Relaxed crystal structures

Bi5Ti2O12 (C2/m), relaxed in r2SCAN:
{"group": "C2/m", "cell": {"a": 12.642, "b": 6.057, "c": 7.321, "beta": 107.55}, "sites": [["Bi", "2a", 0, 0, 0], ["Bi", "4i", 0.3085, 0, 0.1484], ["Bi", "4i", 0.3121, 0, 0.6662], ["Ti", "4h", 0, 0.2383, 0.5], ["O", "4i", 0.0018, 0, 0.3241], ["O", "4i", 0.4996, 0, 0.68], ["O", "8j", 0.1417, 0.242, 0.072], ["O", "8j", 0.1598, 0.2676, 0.5863]]}

FeCo5 (P-3m1), relaxed in revTPSS:
{"group": "P-3m1", "cell": {"a": 3.93, "c": 4.824}, "sites": [["Fe", "1a", 0, 0, 0], ["Co", "1b", 0, 0, 0.5], ["Co", "2d", "1/3", "2/3", 0.3415], ["Co", "2d", "1/3", "2/3", 0.838]]}

FeCo5 (Cmmm), relaxed in revTPSS:
{"group": "Cmmm", "cell": {"a": 3.473, "b": 10.54, "c": 3.473}, "sites": [["Fe", "2a", 0, 0, 0], ["Co", "2c", 0.5, 0, 0.5], ["Co", "4i", 0, 0.3297, 0], ["Co", "4j", 0, 0.1693, 0.5]]}
